Relaxed structures: amorphous Si76H24 at 2.107 g/cm³

A learned potential made each cell by melting and quenching, and DFT then relaxed it at 0 K.

A cell of the glass, at a fixed density (H28Si89), relaxed in r2SCAN+rVV10:
117
Lattice="12.5827 0 0 0 12.5827 0 0 0 12.5827" pbc="T T T"
Si 1.434 3.118 0.004
Si 1.18 7.96 0.05
Si 9.015 1.494 0.134
H 11.942 0.706 0.161
Si 1.618 10.298 0.217
Si 4.598 0.644 0.342
Si 8.818 11.786 0.336
Si 4.757 4.985 0.668
H 0.366 10.915 0.748
H 10.208 11.41 0.732
H 3.176 0.762 0.791
H 1.22 1.876 0.805
Si 10.36 4.515 0.865
Si 9.731 7.944 0.999
H 10.136 9.372 1.091
H 2.734 10.643 1.143
Si 2.444 4.627 1.498
Si 6.026 9.155 1.619
Si 6.911 5.401 1.774
Si 7.307 11.084 1.941
Si 11.228 6.357 1.968
Si 1.059 6.592 1.955
Si 9.434 2.714 2.087
Si 7.679 7.585 2.125
Si 5.862 0.249 2.227
H 4.414 6.835 2.33
H 6.569 1.481 2.682
H 1.345 9.616 2.756
H 10.431 2.08 3.001
Si 4.344 8.189 2.993
H 9.745 12.492 2.988
Si 1.844 3.006 3.157
Si 1.994 8.356 3.213
H 3.858 10.751 3.182
Si 7.66 3.746 3.302
H 10.623 6.131 3.315
Si 8.975 11.336 3.534
H 9.93 10.196 3.647
Si 4.418 11.997 3.797
Si 2.648 0.922 4.035
Si 7.598 8.21 4.327
H 7.671 9.7 4.403
Si 5.526 3.498 4.474
H 11.829 7.557 4.466
H 10.766 0.466 4.734
H 1.74 8.36 4.677
Si 3.302 3.014 4.941
Si 0.247 3.12 4.886
Si 5.45 7.706 5.006
H 12.429 9.775 4.956
Si 8.931 3.758 5.314
H 0.924 6.231 5.33
H 3.234 6.638 5.269
H 3.032 10.725 5.486
Si 8.019 11.969 5.544
Si 11.773 1.113 5.619
Si 11.207 6.857 5.619
Si 1.196 12.572 5.643
Si 11.153 4.504 5.7
Si 5.696 5.502 5.72
Si 5.703 11.377 5.704
Si 8.968 7.322 5.895
Si 8.084 1.671 6.134
Si 2.06 6.673 6.189
Si 0.407 10.469 6.159
Si 5.835 2.139 6.376
Si 7.858 5.407 6.545
Si 5.143 9.304 6.673
Si 1.634 3.09 6.863
Si 3.231 10.584 6.985
Si 4.606 0.261 7.234
Si 1.63 8.686 7.29
Si 8.857 10.85 7.41
Si 2.324 0.899 7.471
Si 11.974 7.985 7.477
Si 11.149 10.201 7.592
Si 2.485 5.033 7.734
Si 11.053 1.485 7.833
Si 11.958 3.584 7.758
Si 4.742 5.226 7.805
Si 8.499 8.578 7.777
Si 8.83 1.624 8.309
Si 5.715 3.25 8.389
Si 6.346 8.573 8.561
Si 7.933 5.543 8.878
Si 7.855 12.257 9.074
H 3.99 8.986 9.184
Si 7.821 3.338 9.439
Si 5.793 6.485 9.421
Si 11.648 6.878 9.439
Si 9.425 7.206 9.439
Si 5.48 12.551 9.43
Si 2.516 8.949 9.467
Si 1.556 0.508 9.665
Si 11.823 0.483 9.755
Si 12.131 4.681 9.787
Si 11.424 10.816 9.79
Si 1.833 4.92 9.893
Si 4.664 2.168 10.107
H 9.948 10.33 10.358
Si 2.398 2.608 10.515
H 12.199 7.792 10.458
Si 2.316 11.045 10.676
Si 7.165 9.024 10.765
H 12.129 10.021 10.832
Si 8.498 10.932 10.825
Si 2.411 7.009 10.892
Si 4.544 11.389 11.287
Si 4.65 6.837 11.54
Si 8.634 7.307 11.582
Si 11.13 1.47 11.742
Si 7.582 3.025 11.704
Si 11.842 3.669 11.865
Si 5.271 9.184 12.033
Si 5.32 2.827 12.22
H 12.318 8.077 12.262
Si 8.294 5.121 12.494

A cell of the glass, at a fixed density (H28Si89), relaxed in r2SCAN+rVV10:
117
Lattice="12.5827 0 0 0 12.5827 0 0 0 12.5827" pbc="T T T"
Si 6.895 1.089 0.189
Si 0.525 8.368 0.233
H 5.391 10.758 0.235
Si 11.413 1.193 0.291
H 7.03 9.791 0.333
Si 1.716 3.472 0.423
Si 11.879 5.117 0.359
H 0.31 11.469 0.536
Si 9.781 8.027 0.572
Si 10.412 3.301 0.667
Si 2.401 7.068 0.738
Si 5.453 2.773 0.866
Si 2.584 0.245 1.078
Si 6.244 4.921 1.209
Si 9.63 10.152 1.44
Si 0.741 1.666 1.486
H 2.612 11.41 1.539
H 12.563 8.467 1.628
Si 1.2 5.329 1.742
H 5.123 5.76 1.746
H 3.333 7.793 1.655
Si 10.276 12.3 1.761
H 5.79 8.628 1.992
Si 8.238 0.822 2.056
Si 4.287 1.349 2.259
Si 9.236 2.871 2.621
Si 9.253 6.852 2.556
Si 7.973 4.838 2.734
H 5.233 0.333 2.793
H 1.333 11.25 2.997
H 7.479 0.26 3.211
Si 8.607 9.079 3.242
Si 6.305 8.763 3.392
H 2.932 3.834 3.479
Si 0.125 2.592 3.626
H 0.076 9.214 3.721
Si 0.42 4.945 3.915
Si 11.085 6.425 3.927
Si 3.45 2.536 4.023
H 4.403 6.491 3.98
Si 10.589 1.944 4.33
Si 0.843 11.829 4.27
H 5.653 11.742 4.384
Si 11.106 12.172 4.455
Si 5.739 6.786 4.56
H 3.713 10.294 4.57
Si 6.755 4.687 4.699
Si 11.731 8.533 4.678
Si 5.199 10.364 4.711
Si 1.641 1.381 4.891
H 3.005 6.341 4.853
Si 9.913 10.131 4.914
H 7.812 0.672 5.3
H 1.205 10.864 5.346
H 6.042 1.787 5.441
Si 5.226 3.034 5.398
Si 1.866 5.852 5.665
Si 9.997 6.03 5.952
H 8.418 8.632 6.105
Si 8.468 4.32 6.252
Si 0.47 7.563 6.333
Si 10.16 2.752 6.505
Si 7.975 0.103 6.667
Si 8.343 10.398 6.71
Si 8.284 7.291 6.834
Si 5.949 7.422 6.751
Si 5.966 9.759 6.827
Si 11.712 12.494 6.863
Si 0.83 1.665 7.033
H 2.402 9.944 7.041
H 5.007 0.228 7.365
Si 12.147 3.619 7.445
Si 11.753 6.019 7.527
Si 4.246 3.128 7.552
Si 2.925 5.095 7.744
Si 1.27 9.204 7.665
Si 9.806 0.858 7.768
Si 6.247 0.561 8.139
Si 12.004 10.585 8.179
Si 2.734 1.48 8.359
Si 8.196 4.878 8.443
Si 4.788 6.415 8.483
Si 9.722 9.851 8.544
Si 4.757 10.308 8.782
Si 8.942 7.648 9.027
Si 5.879 2.507 9.384
Si 2.871 11.86 9.373
Si 6.219 4.869 9.561
Si 1.566 8.076 9.646
Si 11.878 3.015 9.686
Si 10.819 6.447 9.663
Si 9.967 4.309 9.832
Si 6.427 11.519 9.84
Si 2.003 5.754 9.856
Si 5.042 8.303 9.928
Si 0.535 11.568 9.961
Si 9.484 0.564 10.075
H 0.15 8.307 10.054
Si 8.654 10.947 10.296
Si 3.758 2.139 10.379
Si 11.754 0.858 10.597
H 2.358 8.839 10.649
Si 7.26 7.718 10.681
Si 7.809 2.006 10.891
Si 0.573 4.309 11.109
H 4.331 8.526 11.221
Si 3.448 0.149 11.487
H 4.884 6.489 11.512
Si 3.538 5.871 11.64
Si 8.781 3.95 11.714
Si 7.074 5.548 11.685
Si 11.4 7.081 11.844
H 11.181 10.456 11.83
Si 0.095 10.511 11.993
Si 5.554 11.967 11.963
Si 3.785 3.612 12.103
Si 8.173 9.416 12.052

A cell of the glass, at a fixed density (H28Si89), relaxed in r2SCAN+rVV10:
117
Lattice="12.5827 0 0 0 12.5827 0 0 0 12.5827" pbc="T T T"
Si 9.728 5.847 0.065
Si 8.647 1.923 0.323
Si 0.531 6.532 0.259
Si 4.373 3.031 0.597
Si 4.825 10.242 0.664
Si 2.556 12.511 0.709
Si 4.819 0.771 0.771
Si 8.357 11.497 0.794
Si 11.594 4.858 0.965
Si 6.15 4.386 1.099
Si 9.126 7.826 1.154
Si 5.497 6.58 1.274
Si 10.64 12.052 1.329
Si 1.169 1.8 1.467
Si 12.134 10.255 1.698
Si 1.82 5.681 2.021
Si 2.677 3.494 2.083
Si 6.527 10.975 2.139
Si 1.735 10.942 2.342
H 6.498 4.054 2.513
Si 3.547 7.107 2.453
Si 7.286 7.362 2.485
Si 3.542 9.447 2.467
Si 9.006 2.023 2.657
Si 10.51 8.854 2.72
H 9.567 3.402 2.81
Si 5.491 0.331 2.96
Si 12.367 5.346 3.113
Si 10.572 0.44 3.424
H 3.118 3.365 3.513
Si 0.167 1.297 3.564
Si 6.869 9.297 3.649
Si 7.066 1.725 3.935
H 8.478 4.698 3.909
H 12.359 4.197 4.033
H 3.694 6.487 4.007
Si 11.49 7.275 4.058
H 1.838 8.231 4.112
Si 7.976 6.051 4.264
Si 1.625 12.217 4.261
H 6.461 3.01 4.399
H 0.308 2.435 4.516
Si 4.72 9.343 4.535
Si 9.006 9.466 4.494
Si 3.84 0.273 4.683
H 10.437 3.328 4.913
Si 0.659 8.455 5.009
Si 9.547 11.644 5.09
Si 4.297 7.208 5.34
H 3.933 1.603 5.358
Si 9.626 7.311 5.46
H 1.052 4.394 5.676
Si 8.023 0.715 5.791
Si 6.174 5.924 5.781
Si 0.635 10.743 5.762
Si 4.516 11.098 6.044
H 8.932 1.818 6.222
Si 10.541 3.889 6.292
H 5.912 11.34 6.49
Si 11.086 10.838 6.66
H 0.297 0.944 6.767
H 5.656 2.728 6.836
Si 0.099 4.794 6.768
H 7.094 0.487 6.923
Si 0.631 7.127 6.898
H 7.493 10.877 7.111
Si 5.37 4.153 7.167
Si 9.292 5.673 7.175
Si 2.92 6.891 7.194
H 2.623 0.763 7.316
Si 7.228 6.644 7.749
Si 11.927 8.837 7.841
Si 1.296 1.198 7.853
Si 3.256 4.739 8.018
Si 1.104 10.459 8.037
Si 3.442 10.48 8.013
H 9.845 0.962 8.098
Si 10.45 2.586 8.226
H 5.581 8.246 8.211
Si 1.273 3.483 8.358
Si 8.023 10.794 8.498
Si 10.082 11.931 8.465
Si 4.127 8.37 8.56
H 11.78 2.109 8.727
H 6.442 1.312 8.859
Si 8.206 8.463 8.885
H 4.325 0.641 9.242
Si 9.782 4.573 9.23
Si 6.138 5.157 9.155
Si 10.445 8.179 9.496
H 1.154 6.625 9.587
Si 0.817 12.221 9.583
Si 4.299 11.808 9.708
H 8.65 0.992 9.759
H 1.212 9.04 9.842
Si 7.337 1.645 9.999
Si 4.029 5.474 10.126
H 3.981 2.492 10.15
Si 7.75 3.933 10.198
Si 6.472 11.147 10.296
Si 11.239 11.989 10.479
Si 10.802 6.137 10.562
Si 1.117 3.599 10.704
Si 0.533 5.83 10.687
Si 3.676 7.722 10.763
Si 7.078 8.949 10.861
Si 3.435 3.492 11.128
Si 1.89 9.234 11.171
Si 10.884 9.718 11.173
Si 2.491 11.53 11.151
Si 6.878 0.4 12.03
Si 10.734 1.059 12.166
Si 5.391 8.206 12.221
Si 8.822 9.554 12.234
Si 8.096 4.177 12.445
Si 12.319 2.8 12.479
Si 0.027 8.823 12.529

A cell of the glass, at a fixed density (H28Si89), relaxed in r2SCAN+rVV10:
117
Lattice="12.5827 0 0 0 12.5827 0 0 0 12.5827" pbc="T T T"
Si 11.918 1.683 0.002
Si 11.077 7.166 0.046
Si 5.706 8.381 0.192
Si 8.12 2.165 0.304
Si 2.086 8.25 0.412
Si 3.272 0.041 0.646
Si 7.647 7.086 0.56
Si 6.656 0.488 0.883
Si 2.873 6.061 0.866
Si 11.068 10.656 0.856
Si 2.916 2.397 1.177
Si 11.213 3.657 1.176
H 4.327 5.993 1.225
Si 7.524 11.059 1.582
Si 11.61 0.132 1.69
H 5.872 3.747 1.901
Si 5.681 9.704 2.138
Si 9.255 2.903 2.19
Si 10.89 7.161 2.384
Si 4.708 3.062 2.54
Si 1.258 9.201 2.549
Si 4.162 11.575 2.53
Si 12.206 5.155 2.726
Si 8.527 7.013 2.737
Si 11.5 9.408 2.759
Si 5.509 0.896 2.928
Si 1.936 5.611 2.938
H 0.29 2.968 2.962
H 8.501 3.839 3.061
Si 9.979 0.939 3.172
Si 1.578 2.234 3.155
Si 0.652 0.17 3.376
H 8.188 5.76 3.466
Si 2.203 11.054 3.647
Si 8.488 11.778 3.613
Si 6.765 8.345 3.723
H 5.993 7.065 3.817
H 11.85 4.577 4.038
Si 3.665 4.458 4.11
Si 1.617 7.561 4.158
Si 10.179 10.451 4.54
H 4.545 7.897 4.573
Si 6.721 0.271 4.808
H 4.545 5.463 4.78
Si 11.647 1.06 4.858
H 8.36 2.883 5.294
Si 2.38 2.981 5.29
H 10.466 4.041 5.311
H 11.554 6.194 5.391
H 9.078 7.434 5.453
Si 3.4 8.211 5.454
Si 3.092 10.512 5.719
Si 0.076 7.099 5.816
Si 6.46 9.405 5.818
Si 9.618 8.742 5.936
Si 11.44 3.123 5.963
Si 5.295 11.389 5.979
Si 7.654 1.933 6.207
H 4.476 0.896 6.29
Si 10.908 12.004 6.28
H 5.564 8.418 6.505
Si 0.888 3.885 6.844
Si 3.291 1.606 6.883
H 6.209 4.711 6.913
H 10.666 2.568 7.105
Si 11.477 8.491 7.163
Si 8.139 9.645 7.385
Si 9.198 0.713 7.492
Si 1.251 6.078 7.533
Si 3.292 7.14 7.539
Si 6.423 3.426 7.644
H 6.679 6.87 7.718
Si 1.936 10.604 7.744
Si 12.157 10.601 7.732
H 10.432 5.729 7.808
H 4.478 6.297 7.854
Si 5.681 11.668 8.272
Si 2.302 0.181 8.481
Si 4.443 2.68 8.624
H 11.57 3.891 8.616
Si 7.045 8.018 8.59
Si 7.983 11.661 8.575
Si 10.763 6.899 8.694
H 10.039 3.468 8.861
Si 0.214 3.118 8.963
Si 3.046 8.953 9.035
Si 5.322 9.542 9.143
Si 0.204 0.837 9.29
Si 9.351 2.24 9.329
H 2.706 5.171 9.325
Si 4.409 0.543 9.608
Si 7.449 3.513 9.742
Si 0.26 6.49 9.681
Si 11.479 11.479 9.782
Si 8.804 7.316 9.898
Si 3.651 4.342 10.128
H 4.798 5.28 10.354
Si 9.263 11.814 10.564
Si 8.757 5.185 10.803
Si 0.348 4.464 10.872
Si 1.356 1.341 11.253
Si 3.088 9.672 11.344
Si 9.817 1.391 11.43
Si 5.398 10.159 11.358
Si 0.307 8.073 11.489
Si 12.45 10.379 11.611
Si 6.385 3.297 11.783
Si 1.809 11.618 11.772
Si 5.121 12.448 11.793
H 5.13 2.49 11.851
Si 10.843 4.952 11.903
Si 9.192 8.274 11.934
Si 2.372 4.093 12.125
H 6.015 4.634 12.306
H 7.838 5.697 12.287
H 4.671 7.445 12.275
Si 8.995 10.492 12.465

A cell of the glass, at a fixed density (H30Si93), relaxed in r2SCAN+rVV10:
123
Lattice="12.7697 0 0 0 12.7697 0 0 0 12.7697" pbc="T T T"
Si 10.274 4.497 0.129
Si 2.89 12.245 0.072
Si 12.632 4.281 0.305
Si 3.426 3.316 0.367
Si 6.431 6.098 0.445
Si 11.98 7.718 0.402
Si 3.595 8.756 0.667
Si 5.588 9.967 0.686
Si 0.118 1.946 0.828
Si 7.151 2.418 0.856
Si 0.041 9.851 0.947
Si 4.207 6.568 1.076
Si 10.231 12.175 1.285
Si 6.675 0.328 1.627
Si 0.009 6.088 1.823
H 9.335 0.179 2.174
Si 7.964 6.051 2.201
Si 8.452 8.272 2.207
Si 1.863 8.976 2.18
Si 9.601 4.369 2.326
Si 2.89 12.262 2.368
Si 12.001 11.33 2.496
Si 2.875 3.518 2.619
H 7.653 12.653 2.643
Si 0.691 0.461 2.674
Si 6.592 9.586 2.809
H 1.709 2.622 2.877
Si 6.621 3.336 3.02
Si 4.849 0.404 3.064
Si 11.504 5.038 3.381
Si 4.43 6.573 3.421
Si 1.264 7.147 3.447
Si 2.951 10.336 3.63
Si 4.61 2.549 3.766
Si 6.439 5.521 3.772
Si 8.718 2.929 3.94
H 12.228 3.834 3.905
H 0.458 1.087 4.006
H 9.312 1.565 4.039
Si 2.609 5.34 4.008
Si 9.881 8.294 3.995
Si 4.758 8.818 4.085
H 8.732 11.675 4.124
Si 11.517 9.945 4.331
Si 7.457 10.976 4.49
Si 10.472 6.24 4.991
Si 5.859 12.583 5.079
H 4.521 2.688 5.249
Si 0.275 8.415 5.243
H 2.323 4.631 5.29
H 11.08 10.842 5.443
H 1.163 12.29 5.408
H 6.65 1.028 5.46
Si 8.511 9.212 5.614
Si 2.285 11.326 5.599
Si 9.171 4.442 5.709
H 2.763 6.574 5.885
Si 7.14 5.449 5.951
Si 5.105 8.508 6.405
H 9.621 9.722 6.46
Si 11.97 6.867 6.594
Si 4.17 12.134 6.619
Si 7.195 7.612 6.712
H 6.079 4.794 6.771
Si 1.451 9.619 6.844
H 9.948 3.943 6.882
H 0.147 5.762 6.928
H 5.016 2.229 7.11
Si 3.659 6.71 7.063
H 7.991 2.833 7.223
H 3.853 0.509 7.518
H 9.644 11.575 7.548
H 10.475 1.123 7.563
H 6.899 0.062 7.674
H 11.79 11.394 7.699
Si 4.981 10.364 7.849
H 0.65 3.838 8.237
Si 2.443 8.16 8.293
Si 8.901 8.671 8.335
Si 5.175 2.981 8.38
Si 0.137 10.711 8.423
Si 3.737 4.821 8.503
Si 10.909 7.577 8.522
Si 7.452 3.248 8.553
Si 6.781 11.642 8.583
Si 8.964 10.933 8.707
H 11.55 2.901 8.806
Si 10.695 1.695 8.922
H 1.257 7.472 8.906
Si 7.226 7.355 9.068
Si 1.673 3.879 9.32
Si 8.017 5.237 9.611
Si 3.822 9.395 9.715
Si 11.917 9.173 9.924
Si 8.684 1.983 10.037
Si 10.239 5.888 9.985
Si 0.922 12.3 10.026
H 8.314 0.532 10.088
Si 2.215 1.62 10.076
H 11.195 4.739 10.061
H 3.058 11.939 10.061
Si 4.638 1.672 10.221
Si 5.383 7.876 10.316
Si 11.528 0.203 10.48
Si 4.511 5.758 10.483
Si 5.973 12.562 10.543
Si 10.368 10.933 10.552
Si 4.101 11.383 11.051
Si 0.935 5.246 11.171
Si 0.501 7.604 11.245
Si 6.435 4.803 11.319
Si 2.389 8.92 11.483
Si 1.215 10.888 11.95
Si 5.461 2.849 12.105
Si 3.003 5.397 12.219
Si 10.11 6.759 12.151
Si 9.136 2.563 12.272
Si 6.542 8.214 12.301
Si 2.059 1.604 12.377
Si 9.101 10.855 12.495
Si 6.869 11.738 12.537
Si 10.977 1.062 12.598
Si 8.758 8.572 12.697

A cell of the glass, at a fixed density (H28Si90), relaxed in r2SCAN+rVV10:
118
Lattice="12.6292 0 0 0 12.6292 0 0 0 12.6292" pbc="T T T"
Si 2.142 9.193 -0.001
H 5.742 4.078 0.09
Si 2.988 1.475 0.21
H 10.335 1.555 0.241
H 9.364 3.774 0.159
Si 7.443 6.714 0.259
Si 4.383 9.172 0.708
Si 1.105 5.21 0.793
H 7.388 1.743 0.899
Si 10.115 2.806 1.007
Si 9.543 7.279 1.065
Si 5.075 11.332 1.268
H 6.711 6.276 1.475
Si 3.512 5.891 1.612
H 6.533 11.214 1.586
H 11.069 12.477 1.662
Si 12.538 0.058 1.788
Si 12.034 3.919 1.777
Si 0.653 8.965 1.765
H 6.797 4.173 2.139
H 9.295 2.502 2.205
H 9.056 10.3 2.263
Si 3.022 1.776 2.473
Si 0.271 6.81 2.51
Si 10.723 5.87 2.562
Si 4.539 7.819 2.585
Si 8.939 8.866 2.658
Si 0.675 1.977 2.812
Si 3.829 4.005 2.964
H 9.248 12.444 2.981
Si 0.67 10.882 3.058
Si 4.114 12.425 3.148
Si 6.763 8.289 3.393
Si 6.152 4.295 3.483
H 8.322 1.996 4.008
Si 12.468 3.806 4.162
Si 2.712 10.877 4.231
Si 10.021 12.445 4.254
Si 11.537 1.673 4.405
Si 3.309 8.603 4.434
Si 7.124 6.197 4.522
Si 7.064 2.485 4.642
Si 9.534 5.959 4.613
Si 1.296 7.361 4.64
Si 2.309 3.83 4.68
Si 11.708 10.829 4.729
Si 5.323 0.943 4.765
Si 9.88 8.271 4.759
Si 6.525 9.763 5.245
Si 12.053 8.593 5.498
Si 3.718 2.297 5.814
Si 2.114 5.627 6.069
Si 6.318 11.969 6.064
Si 8.661 12.021 6.09
Si 4.875 8.548 6.222
Si 8.644 9.639 6.273
Si 12.559 1.351 6.361
Si 10.791 4.97 6.41
Si 2.114 11.389 6.427
H 10.242 3.583 6.548
Si 6.188 6.687 6.648
Si 12.457 11.736 6.688
H 7.829 4.644 6.757
Si 2.176 1.033 6.877
Si 7.273 3.258 6.852
Si 4.191 5.605 7.301
Si 4.977 3.39 7.421
Si 0.374 4.739 7.421
Si 11.884 8.074 7.817
Si 9.149 0.119 8.215
Si 12.252 2.626 8.205
Si 10.242 6.369 8.182
Si 4.651 9.546 8.279
Si 2.457 10.161 8.313
Si 7.93 7.048 8.351
Si 5.742 11.577 8.354
Si 8.558 9.268 8.613
Si 11.211 11.773 8.621
Si 8.438 2.305 8.664
Si 1.389 8.193 8.864
Si 1.451 1.454 9.076
Si 3.103 6.598 9.122
Si 10.779 9.592 9.202
H 5.111 8.611 9.34
Si 7.765 11.295 9.409
Si 4.741 2.46 9.526
Si 1.408 5.085 9.503
Si 10.438 3.122 9.592
H 7.581 6.341 9.61
Si 2.182 11.967 9.713
H 11.938 12.462 9.723
Si 4.395 0.144 9.834
H 5.774 5.818 9.81
Si 2.592 3.188 10.053
Si 10.632 5.357 10.306
Si 6.909 2.69 10.421
H 10.595 2.158 10.727
Si 4.804 6.472 10.733
H 7.258 4.085 10.812
H 6.589 9.222 10.98
Si 0.757 8.012 11.137
H 9.485 5.709 11.185
Si 0.122 5.793 11.314
Si 11.826 9.706 11.286
Si 1.14 11.014 11.531
H 0.063 1.335 11.572
Si 8.296 11.934 11.605
H 9.75 12.281 11.553
Si 5.934 8.202 11.849
H 7.502 5.531 11.989
Si 4.867 0.248 12.147
Si 7 1.183 12.198
Si 2.63 3.669 12.288
Si 0.932 0.463 12.428
Si 4.548 4.929 12.443
H 10.966 9.93 12.484
H 10.471 7.738 12.627
H 8.147 10.814 12.577
